Relaxed structures from a DFT study of Mn substituting for Al at the Σ3 (111)[1-10] symmetric tilt grain boundary in CsCl-type IrAl

They can include metastable forms and reference structures, such as a clean host or a free molecule. Learned potentials proposed many of the starting structures, and made any amorphous part.

A periodic cell (Al63Ir64Mn, net moment 4.8 μB), relaxed in r2SCAN:
128
Lattice="11.9744 0 0 0 11.9744 0 0 0 11.9744" pbc="T T T"
Ir 5.991 0.001 0.001
Ir 8.975 0 0.001
Ir 5.991 2.993 0.001
Ir 8.975 2.993 0.001
Ir 0 5.991 0.001
Ir 2.992 5.991 0.001
Ir 5.987 5.988 0.001
Ir 8.979 5.988 0.001
Ir 0 8.976 0.001
Ir 2.992 8.976 0.001
Ir 5.987 8.98 0.001
Ir 8.979 8.98 0.001
Mn 1.496 1.497 1.497
Al 4.469 1.497 1.497
Al 7.483 1.497 1.497
Al 10.497 1.497 1.497
Al 1.496 4.47 1.497
Al 4.49 4.491 1.497
Al 7.483 4.489 1.497
Al 10.476 4.491 1.497
Al 1.496 7.484 1.497
Al 4.488 7.484 1.497
Al 7.483 7.484 1.497
Al 10.478 7.484 1.497
Al 1.496 10.498 1.497
Al 4.49 10.476 1.497
Al 7.483 10.478 1.497
Al 10.476 10.476 1.497
Ir 5.991 0.001 2.993
Ir 8.975 0.001 2.993
Ir 3.014 3.014 3.015
Ir 5.991 2.993 2.993
Ir 8.975 2.993 2.993
Ir 11.952 3.014 3.015
Ir 0 5.991 2.994
Ir 2.992 5.992 2.994
Ir 5.987 5.988 2.994
Ir 8.979 5.988 2.994
Ir -0.001 8.976 2.994
Ir 2.992 8.977 2.994
Ir 5.987 8.98 2.994
Ir 8.979 8.98 2.994
Ir 3.013 11.954 3.015
Ir 11.952 11.954 3.015
Al 1.496 1.497 4.47
Al 4.49 1.497 4.491
Al 7.483 1.497 4.489
Al 10.476 1.497 4.492
Al 1.496 4.491 4.491
Al 4.49 4.492 4.492
Al 7.483 4.489 4.489
Al 10.476 4.492 4.492
Al 1.496 7.484 4.489
Al 4.488 7.484 4.489
Al 7.483 7.484 4.491
Al 10.478 7.484 4.489
Al 1.496 10.476 4.491
Al 4.49 10.476 4.492
Al 7.483 10.479 4.489
Al 10.476 10.476 4.492
Ir 0 0.001 5.992
Ir 2.992 0.001 5.992
Ir 5.987 0 5.989
Ir 8.979 0 5.989
Ir 0 2.993 5.992
Ir 2.992 2.993 5.992
Ir 5.987 2.993 5.989
Ir 8.979 2.994 5.989
Ir -0.001 5.988 5.989
Ir 2.993 5.988 5.989
Ir 5.986 5.987 5.987
Ir 8.98 5.987 5.988
Ir -0.001 8.98 5.989
Ir 2.993 8.98 5.989
Ir 5.986 8.981 5.987
Ir 8.98 8.981 5.988
Al 1.496 1.497 7.484
Al 4.488 1.497 7.485
Al 7.483 1.497 7.485
Al 10.478 1.497 7.484
Al 1.496 4.489 7.485
Al 4.488 4.489 7.485
Al 7.483 4.491 7.485
Al 10.478 4.489 7.485
Al 1.496 7.484 7.485
Al 4.49 7.484 7.485
Al 7.483 7.484 7.485
Al 10.476 7.484 7.485
Al 1.496 10.478 7.484
Al 4.488 10.479 7.484
Al 7.483 10.476 7.485
Al 10.478 10.479 7.484
Ir 0 0.001 8.977
Ir 2.992 0.001 8.977
Ir 5.987 0 8.98
Ir 8.979 0 8.98
Ir 0 2.993 8.977
Ir 2.992 2.993 8.977
Ir 5.987 2.993 8.98
Ir 8.979 2.994 8.98
Ir -0.001 5.988 8.98
Ir 2.992 5.988 8.98
Ir 5.986 5.987 8.981
Ir 8.98 5.987 8.982
Ir -0.001 8.98 8.98
Ir 2.993 8.98 8.98
Ir 5.986 8.981 8.981
Ir 8.98 8.981 8.982
Al 1.496 1.497 10.499
Al 4.49 1.497 10.477
Al 7.483 1.497 10.48
Al 10.476 1.497 10.478
Al 1.496 4.491 10.478
Al 4.491 4.492 10.477
Al 7.483 4.489 10.48
Al 10.476 4.492 10.477
Al 1.496 7.484 10.48
Al 4.488 7.484 10.48
Al 7.483 7.484 10.478
Al 10.478 7.484 10.48
Al 1.496 10.476 10.478
Al 4.49 10.476 10.477
Al 7.483 10.479 10.48
Al 10.476 10.476 10.477
Ir 3.014 3.014 11.954
Ir 11.953 3.014 11.954
Ir 3.014 11.954 11.954
Ir 11.952 11.954 11.954

A periodic cell (Al63Ir64Mn, net moment 4.3 μB), relaxed in r2SCAN with the first 20 atoms held:
128
Lattice="8.4672 0 0 4.2336 7.3328 0 0 0 28.9184" pbc="T T T"
Al 3.175 0.611 0
Al 7.409 0.611 0
Al 5.292 4.277 0
Al 9.526 4.277 0
Ir 3.175 3.055 1.289
Ir 7.409 3.055 1.289
Ir 5.292 6.722 1.289
Ir 9.526 6.722 1.289
Al 1.058 1.833 1.959
Al 5.292 1.833 1.959
Al 3.175 5.5 1.959
Al 7.409 5.5 1.959
Al 1.058 1.833 26.959
Al 5.292 1.833 26.959
Al 3.175 5.5 26.959
Al 7.409 5.5 26.959
Ir 3.175 3.055 27.63
Ir 7.409 3.055 27.63
Ir 5.292 6.722 27.63
Ir 9.526 6.722 27.63
Ir 3.175 0.611 2.97
Ir 7.409 0.611 2.97
Ir 5.292 4.278 2.97
Ir 9.526 4.278 2.97
Al 3.176 3.056 3.785
Al 7.41 3.056 3.785
Al 5.293 6.723 3.785
Al 9.526 6.723 3.785
Ir 1.059 1.834 4.662
Ir 5.293 1.834 4.662
Ir 3.176 5.501 4.662
Ir 7.409 5.5 4.662
Al 3.176 0.613 5.492
Al 7.41 0.612 5.491
Al 5.293 4.279 5.492
Al 9.527 4.279 5.492
Ir 3.177 3.057 6.378
Ir 7.41 3.057 6.377
Ir 5.293 6.724 6.377
Ir 9.528 6.724 6.377
Al 1.061 1.835 7.232
Al 5.293 1.835 7.232
Al 3.177 5.501 7.232
Al 7.411 5.502 7.229
Ir 3.178 0.613 8.082
Ir 7.411 0.613 8.083
Ir 5.294 4.28 8.082
Ir 9.528 4.28 8.082
Al 3.178 3.058 8.973
Al 7.412 3.057 8.969
Al 5.294 6.724 8.969
Al 9.529 6.724 8.969
Ir 1.064 1.837 9.799
Ir 5.293 1.837 9.799
Ir 3.178 5.5 9.799
Ir 7.412 5.502 9.795
Al 3.178 0.614 10.675
Al 7.412 0.614 10.675
Al 5.296 4.28 10.676
Al 9.529 4.28 10.676
Ir 3.179 3.059 11.502
Ir 7.413 3.055 11.484
Ir 5.293 6.727 11.484
Ir 9.533 6.727 11.484
Al 1.072 1.842 12.516
Al 5.287 1.841 12.516
Al 3.179 5.492 12.516
Al 7.412 5.502 12.484
Ir 3.18 0.58 13.175
Ir 7.414 0.615 13.166
Ir 5.327 4.298 13.176
Ir 9.5 4.298 13.175
Al 7.419 3.048 14.459
Mn 3.184 3.06 14.459
Al 5.291 6.734 14.459
Al 9.548 6.735 14.459
Ir 3.181 0.579 15.743
Ir 5.327 4.298 15.743
Ir 9.501 4.298 15.743
Ir 7.415 0.614 15.753
Al 1.072 1.841 16.403
Al 5.288 1.841 16.402
Al 3.18 5.492 16.402
Al 7.413 5.502 16.435
Ir 3.18 3.058 17.416
Ir 7.414 3.054 17.434
Ir 5.294 6.726 17.434
Ir 9.534 6.726 17.434
Al 3.179 0.613 18.243
Al 7.413 0.613 18.244
Al 5.297 4.28 18.243
Al 9.53 4.28 18.243
Ir 1.065 1.837 19.119
Ir 5.294 1.836 19.12
Ir 3.179 5.499 19.119
Ir 7.413 5.502 19.123
Al 3.179 3.057 19.945
Al 7.412 3.057 19.95
Al 5.295 6.724 19.95
Al 9.53 6.724 19.95
Ir 3.179 0.613 20.837
Ir 7.412 0.613 20.836
Ir 5.295 4.279 20.837
Ir 9.529 4.279 20.837
Al 1.062 1.835 21.687
Al 5.294 1.835 21.687
Al 3.178 5.5 21.687
Al 7.412 5.501 21.689
Ir 3.178 3.057 22.541
Ir 7.411 3.056 22.541
Ir 5.294 6.723 22.542
Ir 9.528 6.723 22.542
Al 3.177 0.612 23.427
Al 7.411 0.612 23.427
Al 5.294 4.278 23.427
Al 9.528 4.278 23.427
Ir 1.06 1.834 24.256
Ir 5.293 1.834 24.257
Ir 3.177 5.5 24.257
Ir 7.41 5.5 24.257
Al 3.176 3.056 25.133
Al 7.41 3.056 25.134
Al 5.293 6.722 25.134
Al 9.527 6.722 25.134
Ir 3.175 0.611 25.949
Ir 7.409 0.611 25.949
Ir 5.292 4.278 25.949
Ir 9.526 4.278 25.949

A periodic cell (Al63Ir64Mn, net moment 4.3 μB), relaxed in r2SCAN with the first 20 atoms held:
128
Lattice="8.4672 0 0 4.2336 7.3328 0 0 0 28.9184" pbc="T T T"
Al 3.175 0.611 0
Al 7.409 0.611 0
Al 5.292 4.277 0
Al 9.526 4.277 0
Ir 3.175 3.055 1.289
Ir 7.409 3.055 1.289
Ir 5.292 6.722 1.289
Ir 9.526 6.722 1.289
Al 1.058 1.833 1.959
Al 5.292 1.833 1.959
Al 3.175 5.5 1.959
Al 7.409 5.5 1.959
Al 1.058 1.833 26.959
Al 5.292 1.833 26.959
Al 3.175 5.5 26.959
Al 7.409 5.5 26.959
Ir 3.175 3.055 27.63
Ir 7.409 3.055 27.63
Ir 5.292 6.722 27.63
Ir 9.526 6.722 27.63
Ir 3.175 0.612 2.969
Ir 7.409 0.612 2.969
Ir 5.292 4.278 2.969
Ir 9.526 4.278 2.969
Al 3.176 3.056 3.785
Al 7.41 3.056 3.785
Al 5.293 6.723 3.785
Al 9.526 6.723 3.785
Ir 1.059 1.834 4.663
Ir 5.293 1.834 4.66
Ir 3.176 5.501 4.66
Ir 7.409 5.5 4.66
Al 3.176 0.613 5.492
Al 7.41 0.613 5.492
Al 5.293 4.279 5.492
Al 9.527 4.279 5.492
Ir 3.176 3.057 6.376
Ir 7.411 3.057 6.377
Ir 5.294 6.725 6.376
Ir 9.527 6.724 6.374
Al 1.06 1.835 7.239
Al 5.294 1.836 7.228
Al 3.178 5.501 7.228
Al 7.41 5.501 7.228
Ir 3.179 0.612 8.08
Ir 7.409 0.612 8.08
Ir 5.294 4.28 8.079
Ir 9.528 4.282 8.08
Al 3.176 3.057 8.972
Al 7.413 3.057 8.972
Al 5.295 6.726 8.972
Al 9.529 6.724 8.967
Ir 1.062 1.836 9.799
Ir 5.295 1.836 9.791
Ir 3.178 5.503 9.791
Ir 7.413 5.503 9.791
Al 3.168 0.62 10.681
Al 7.423 0.62 10.681
Al 5.295 4.28 10.669
Al 9.529 4.268 10.681
Ir 3.191 3.065 11.498
Ir 7.401 3.065 11.497
Ir 5.296 6.712 11.497
Ir 9.53 6.725 11.473
Al 5.296 1.838 12.484
Al 3.181 5.502 12.484
Al 7.412 5.502 12.484
Mn 1.063 1.837 12.582
Ir 3.228 0.588 13.179
Ir 7.365 0.587 13.178
Ir 5.297 4.282 13.171
Ir 9.531 4.336 13.178
Al 3.191 3.066 14.44
Al 7.414 3.065 14.441
Al 5.302 6.722 14.441
Al 9.535 6.727 14.449
Ir 3.174 0.619 15.747
Ir 7.42 0.618 15.747
Ir 5.298 4.281 15.746
Ir 9.531 4.273 15.747
Al 1.063 1.836 16.426
Al 5.296 1.836 16.415
Al 3.18 5.502 16.415
Al 7.413 5.503 16.416
Ir 3.179 3.058 17.43
Ir 7.413 3.058 17.429
Ir 5.296 6.725 17.429
Ir 9.53 6.725 17.424
Al 3.178 0.614 18.244
Al 7.413 0.614 18.244
Al 5.296 4.28 18.242
Al 9.529 4.279 18.244
Ir 1.062 1.835 19.122
Ir 5.296 1.834 19.12
Ir 3.178 5.503 19.119
Ir 7.413 5.503 19.119
Al 3.179 3.057 19.949
Al 7.412 3.057 19.949
Al 5.295 6.724 19.949
Al 9.529 6.724 19.949
Ir 3.178 0.613 20.836
Ir 7.412 0.613 20.836
Ir 5.295 4.279 20.835
Ir 9.528 4.279 20.836
Al 1.061 1.835 21.689
Al 5.294 1.834 21.688
Al 3.177 5.501 21.688
Al 7.412 5.501 21.688
Ir 3.177 3.057 22.541
Ir 7.41 3.057 22.541
Ir 5.294 6.723 22.541
Ir 9.528 6.723 22.541
Al 3.177 0.612 23.427
Al 7.41 0.612 23.427
Al 5.294 4.278 23.427
Al 9.527 4.279 23.427
Ir 1.059 1.834 24.256
Ir 5.293 1.834 24.256
Ir 3.176 5.5 24.256
Ir 7.41 5.5 24.256
Al 3.176 3.056 25.134
Al 7.41 3.056 25.134
Al 5.293 6.722 25.134
Al 9.526 6.722 25.134
Ir 3.175 0.611 25.949
Ir 7.409 0.611 25.948
Ir 5.292 4.278 25.949
Ir 9.526 4.278 25.949

A slab (Al63Ir64Mn, net moment 3.5 μB), relaxed in r2SCAN with the first 20 atoms held:
128
Lattice="8.4672 0 0 4.2336 7.3328 0 0 0 40.12" pbc="T T F"
Al 5.289 1.839 17.598
Al 9.523 1.839 17.598
Al 7.406 5.506 17.598
Al 11.639 5.506 17.598
Ir 3.172 3.061 18.259
Ir 7.406 3.061 18.259
Ir 5.289 6.728 18.259
Ir 9.523 6.728 18.259
Al 3.172 0.617 19.563
Al 7.406 0.617 19.563
Al 5.289 4.283 19.563
Al 9.523 4.283 19.563
Ir 3.172 3.061 20.841
Ir 7.406 3.061 20.841
Ir 5.289 6.728 20.841
Ir 9.523 6.728 20.841
Al 5.289 1.839 21.519
Al 9.523 1.839 21.519
Al 7.406 5.506 21.519
Al 11.639 5.506 21.519
Ir 3.172 0.62 6.492
Ir 7.406 0.62 6.492
Ir 5.289 4.287 6.492
Ir 9.523 4.287 6.492
Al 5.289 1.841 7.068
Al 9.523 1.841 7.068
Al 7.406 5.508 7.068
Al 11.639 5.508 7.068
Ir 3.172 3.063 8.053
Ir 7.406 3.063 8.053
Ir 5.289 6.729 8.053
Ir 9.523 6.729 8.053
Al 3.172 0.618 8.88
Al 7.406 0.618 8.88
Al 5.289 4.285 8.88
Al 9.523 4.285 8.88
Ir 5.289 1.841 9.761
Ir 9.523 1.841 9.761
Ir 7.406 5.507 9.761
Ir 11.639 5.507 9.761
Al 3.172 3.062 10.566
Al 7.406 3.062 10.566
Al 5.289 6.728 10.566
Al 9.523 6.728 10.566
Ir 3.172 0.618 11.478
Ir 7.406 0.618 11.478
Ir 5.289 4.284 11.478
Ir 9.523 4.284 11.478
Al 5.289 1.84 12.32
Al 9.523 1.84 12.32
Al 7.406 5.506 12.32
Al 11.639 5.506 12.32
Ir 3.172 3.062 13.175
Ir 7.406 3.062 13.175
Ir 5.289 6.728 13.175
Ir 9.523 6.728 13.175
Al 3.172 0.617 14.06
Al 7.406 0.617 14.06
Al 5.289 4.284 14.06
Al 9.523 4.284 14.06
Ir 5.289 1.84 14.89
Ir 9.523 1.84 14.89
Ir 7.406 5.506 14.89
Ir 11.639 5.506 14.89
Al 3.172 3.062 15.764
Al 7.406 3.062 15.764
Al 5.289 6.728 15.764
Al 9.523 6.728 15.763
Ir 3.172 0.618 16.581
Ir 7.406 0.618 16.581
Ir 5.289 4.285 16.581
Ir 9.523 4.284 16.581
Ir 3.172 0.617 22.522
Ir 7.406 0.617 22.522
Ir 5.289 4.283 22.521
Ir 9.523 4.283 22.521
Al 3.172 3.059 23.339
Al 7.406 3.059 23.339
Al 5.289 6.727 23.339
Al 9.523 6.726 23.339
Ir 5.289 1.838 24.214
Ir 9.523 1.838 24.216
Ir 7.406 5.504 24.213
Ir 11.639 5.504 24.213
Al 3.172 0.615 25.048
Al 7.406 0.615 25.048
Al 5.289 4.281 25.048
Al 9.523 4.281 25.048
Ir 3.172 3.059 25.925
Ir 7.406 3.059 25.924
Ir 5.289 6.725 25.924
Ir 9.523 6.725 25.925
Al 5.289 1.836 26.791
Al 9.523 1.836 26.8
Al 7.406 5.503 26.79
Al 11.639 5.503 26.79
Ir 3.174 0.613 27.632
Ir 7.404 0.613 27.632
Ir 5.289 4.28 27.633
Ir 9.523 4.282 27.632
Al 3.17 3.056 28.508
Al 7.409 3.056 28.508
Al 5.289 6.727 28.508
Al 9.523 6.724 28.518
Ir 5.289 1.83 29.346
Ir 7.41 5.503 29.346
Ir 11.636 5.503 29.346
Ir 9.523 1.834 29.353
Al 3.164 0.618 30.263
Al 7.415 0.618 30.263
Al 5.289 4.279 30.25
Al 9.523 4.269 30.262
Ir 3.178 3.06 31.015
Ir 7.4 3.06 31.015
Ir 5.289 6.716 31.016
Ir 9.523 6.723 31.038
Al 5.289 1.837 32.137
Al 7.406 5.501 32.136
Al 11.64 5.502 32.136
Mn 9.523 1.835 32.235
Ir 3.195 0.601 32.748
Ir 7.383 0.601 32.748
Ir 5.289 4.28 32.739
Ir 9.523 4.305 32.748
Al 3.186 3.062 33.597
Al 7.393 3.063 33.597
Al 5.289 6.709 33.598
Al 9.523 6.723 33.632

A slab (Al63Ir64Mn, net moment 4 μB), relaxed in r2SCAN with the first 20 atoms held:
128
Lattice="8.4672 0 0 4.2336 7.3328 0 0 0 40.12" pbc="T T F"
Al 5.289 1.839 17.598
Al 9.523 1.839 17.598
Al 7.406 5.506 17.598
Al 11.639 5.506 17.598
Ir 3.172 3.061 18.259
Ir 7.406 3.061 18.259
Ir 5.289 6.728 18.259
Ir 9.523 6.728 18.259
Al 3.172 0.617 19.563
Al 7.406 0.617 19.563
Al 5.289 4.283 19.563
Al 9.523 4.283 19.563
Ir 3.172 3.061 20.841
Ir 7.406 3.061 20.841
Ir 5.289 6.728 20.841
Ir 9.523 6.728 20.841
Al 5.289 1.839 21.519
Al 9.523 1.839 21.519
Al 7.406 5.506 21.519
Al 11.639 5.506 21.519
Ir 3.172 0.622 6.493
Ir 7.406 0.622 6.493
Ir 5.289 4.288 6.493
Ir 9.523 4.288 6.493
Al 5.289 1.842 7.069
Al 9.523 1.842 7.069
Al 7.406 5.509 7.069
Al 11.639 5.509 7.069
Ir 3.172 3.064 8.054
Ir 7.406 3.064 8.054
Ir 5.289 6.731 8.054
Ir 9.523 6.731 8.054
Al 3.172 0.62 8.881
Al 7.406 0.62 8.881
Al 5.289 4.286 8.881
Al 9.523 4.286 8.881
Ir 5.289 1.842 9.761
Ir 9.523 1.842 9.761
Ir 7.406 5.508 9.761
Ir 11.64 5.508 9.761
Al 3.172 3.063 10.567
Al 7.406 3.063 10.567
Al 5.289 6.73 10.567
Al 9.523 6.73 10.567
Ir 3.172 0.619 11.479
Ir 7.406 0.619 11.479
Ir 5.289 4.285 11.479
Ir 9.523 4.285 11.479
Al 5.289 1.841 12.321
Al 9.523 1.841 12.321
Al 7.406 5.507 12.321
Al 11.64 5.507 12.321
Ir 3.172 3.063 13.175
Ir 7.406 3.063 13.175
Ir 5.289 6.729 13.175
Ir 9.523 6.729 13.175
Al 3.172 0.618 14.061
Al 7.406 0.618 14.061
Al 5.289 4.285 14.061
Al 9.523 4.285 14.061
Ir 5.289 1.841 14.89
Ir 9.523 1.841 14.89
Ir 7.406 5.507 14.89
Ir 11.64 5.507 14.89
Al 3.172 3.062 15.764
Al 7.406 3.062 15.764
Al 5.289 6.728 15.764
Al 9.523 6.728 15.764
Ir 3.172 0.618 16.581
Ir 7.406 0.619 16.581
Ir 5.289 4.285 16.582
Ir 9.523 4.285 16.581
Ir 3.172 0.617 22.522
Ir 7.406 0.617 22.521
Ir 5.289 4.284 22.521
Ir 9.523 4.284 22.522
Al 3.172 3.061 23.34
Al 7.406 3.061 23.338
Al 5.289 6.727 23.338
Al 9.523 6.727 23.338
Ir 5.289 1.839 24.214
Ir 9.523 1.839 24.214
Ir 7.406 5.505 24.214
Ir 11.64 5.505 24.214
Al 3.172 0.617 25.048
Al 7.406 0.616 25.048
Al 5.288 4.282 25.048
Al 9.524 4.282 25.048
Ir 3.172 3.06 25.927
Ir 7.406 3.06 25.924
Ir 5.289 6.726 25.924
Ir 9.523 6.726 25.924
Al 5.288 1.838 26.792
Al 9.524 1.838 26.792
Al 7.406 5.504 26.792
Al 11.64 5.503 26.792
Ir 3.173 0.617 27.632
Ir 7.406 0.615 27.632
Ir 5.288 4.281 27.632
Ir 9.524 4.281 27.632
Al 3.173 3.059 28.528
Al 7.406 3.06 28.506
Al 5.29 6.725 28.507
Al 9.522 6.725 28.507
Ir 5.291 1.836 29.349
Ir 9.522 1.836 29.349
Ir 7.406 5.503 29.348
Ir 11.64 5.505 29.348
Al 3.173 0.617 30.256
Al 7.406 0.615 30.264
Al 5.288 4.281 30.255
Al 9.524 4.281 30.255
Ir 3.173 3.059 31.039
Ir 7.406 3.054 31.011
Ir 5.285 6.728 31.012
Ir 9.527 6.728 31.012
Al 3.173 5.495 32.149
Al 7.406 5.505 32.142
Al 1.065 1.844 32.15
Al 5.28 1.844 32.151
Ir 3.173 0.595 32.739
Ir 5.309 4.294 32.738
Ir 9.504 4.294 32.738
Ir 7.406 0.617 32.757
Al 7.406 3.054 33.609
Al 5.286 6.728 33.61
Al 9.527 6.727 33.61
Mn 3.173 3.06 33.785

A slab (Al63Ir64Mn, net moment 4.8 μB), relaxed in r2SCAN with the first 20 atoms held:
128
Lattice="8.4672 0 0 4.2336 7.3328 0 0 0 40.12" pbc="T T F"
Al 5.289 1.839 17.598
Al 9.523 1.839 17.598
Al 7.406 5.506 17.598
Al 11.639 5.506 17.598
Ir 3.172 3.061 18.259
Ir 7.406 3.061 18.259
Ir 5.289 6.728 18.259
Ir 9.523 6.728 18.259
Al 3.172 0.617 19.563
Al 7.406 0.617 19.563
Al 5.289 4.283 19.563
Al 9.523 4.283 19.563
Ir 3.172 3.061 20.841
Ir 7.406 3.061 20.841
Ir 5.289 6.728 20.841
Ir 9.523 6.728 20.841
Al 5.289 1.839 21.519
Al 9.523 1.839 21.519
Al 7.406 5.506 21.519
Al 11.639 5.506 21.519
Ir 3.246 0.571 6.49
Ir 7.336 0.571 6.49
Ir 5.291 4.279 6.487
Ir 9.525 4.361 6.49
Mn 9.525 1.834 6.965
Al 5.291 1.848 7.084
Al 3.186 5.495 7.086
Al 7.396 5.495 7.086
Ir 3.172 3.056 8.046
Ir 7.41 3.056 8.046
Ir 5.291 6.726 8.046
Ir 9.524 6.724 8.087
Al 3.163 0.619 8.877
Al 7.418 0.619 8.876
Al 5.291 4.28 8.879
Al 9.524 4.268 8.876
Ir 5.291 1.838 9.768
Ir 9.524 1.836 9.769
Ir 3.176 5.501 9.768
Ir 7.405 5.501 9.768
Al 3.174 3.058 10.564
Al 7.407 3.058 10.564
Al 5.291 6.724 10.564
Al 9.524 6.724 10.576
Ir 3.175 0.613 11.48
Ir 7.406 0.613 11.48
Ir 5.29 4.28 11.481
Ir 9.524 4.281 11.48
Al 5.29 1.837 12.323
Al 9.524 1.836 12.316
Al 7.406 5.502 12.323
Al 11.642 5.502 12.323
Ir 3.172 3.058 13.176
Ir 7.408 3.058 13.176
Ir 5.29 6.726 13.176
Ir 9.524 6.725 13.179
Al 3.173 0.615 14.061
Al 7.407 0.615 14.061
Al 5.29 4.281 14.06
Al 9.524 4.281 14.061
Ir 5.29 1.838 14.892
Ir 9.523 1.838 14.89
Ir 7.407 5.504 14.892
Ir 11.64 5.504 14.892
Al 3.173 3.06 15.763
Al 7.407 3.06 15.763
Al 5.29 6.727 15.763
Al 9.523 6.726 15.764
Ir 3.173 0.617 16.583
Ir 7.406 0.617 16.582
Ir 5.29 4.283 16.583
Ir 9.523 4.283 16.583
Ir 3.172 0.617 22.522
Ir 7.406 0.617 22.522
Ir 5.289 4.283 22.521
Ir 9.523 4.283 22.521
Al 3.172 3.06 23.339
Al 7.406 3.06 23.339
Al 5.289 6.726 23.339
Al 9.523 6.726 23.339
Ir 5.289 1.838 24.214
Ir 9.523 1.838 24.214
Ir 7.406 5.504 24.214
Ir 11.639 5.504 24.214
Al 3.172 0.615 25.048
Al 7.406 0.615 25.048
Al 5.289 4.281 25.048
Al 9.522 4.281 25.048
Ir 3.172 3.058 25.925
Ir 7.406 3.058 25.925
Ir 5.289 6.725 25.925
Ir 9.523 6.725 25.925
Al 5.289 1.835 26.792
Al 9.522 1.835 26.792
Al 7.406 5.502 26.792
Al 11.639 5.502 26.792
Ir 3.172 0.613 27.633
Ir 7.406 0.613 27.633
Ir 5.289 4.279 27.633
Ir 9.522 4.279 27.633
Al 3.172 3.057 28.51
Al 7.406 3.057 28.51
Al 5.289 6.723 28.51
Al 9.522 6.723 28.51
Ir 5.289 1.833 29.348
Ir 9.522 1.833 29.348
Ir 7.406 5.5 29.348
Ir 11.639 5.5 29.348
Al 3.172 0.612 30.261
Al 7.405 0.612 30.261
Al 5.289 4.278 30.261
Al 9.522 4.278 30.261
Ir 3.172 3.055 31.019
Ir 7.405 3.055 31.019
Ir 5.289 6.722 31.019
Ir 9.522 6.722 31.019
Al 5.289 1.835 32.159
Al 9.522 1.835 32.159
Al 7.405 5.501 32.159
Al 11.639 5.501 32.159
Ir 3.172 0.614 32.749
Ir 7.406 0.613 32.75
Ir 5.289 4.28 32.749
Ir 9.522 4.28 32.75
Al 3.172 3.054 33.624
Al 7.405 3.054 33.624
Al 5.289 6.721 33.624
Al 9.522 6.721 33.624
